Relaxed surfaces of LaDyTi2S2O5 (Cmmm)

Miller indices refer to the conventional cell with roughly a = 5.4 Å, b = 23.2 Å, c = 5.4 Å. A slab's termination, or an adsorbate's site, needn't be the most stable one. Unless it was free, the lattice is the bulk crystal's, which may come from another functional.

A (010) slab (2 Dy, 2 La, 10 O, 4 S and 4 Ti atoms), relaxed in r2SCAN:
22
Lattice="5.4229 0 0 0 5.4292 0 0 0 25.1274" pbc="T T F"
S 0 0 7.822
S 2.711 2.715 7.822
La 2.711 0 8.649
Dy 0 2.715 8.915
O 1.334 1.38 10.339
O 4.089 1.38 10.339
O 1.334 4.05 10.339
O 4.089 4.05 10.339
Ti 0 0 10.766
Ti 2.711 2.715 10.767
O 0 0 12.564
O 2.711 2.715 12.564
Ti 0 0 14.361
Ti 2.711 2.715 14.361
O 1.334 1.38 14.789
O 4.089 1.38 14.789
O 1.334 4.05 14.789
O 4.089 4.05 14.789
Dy 0 2.715 16.213
La 2.711 0 16.478
S 0 0 17.306
S 2.711 2.715 17.305
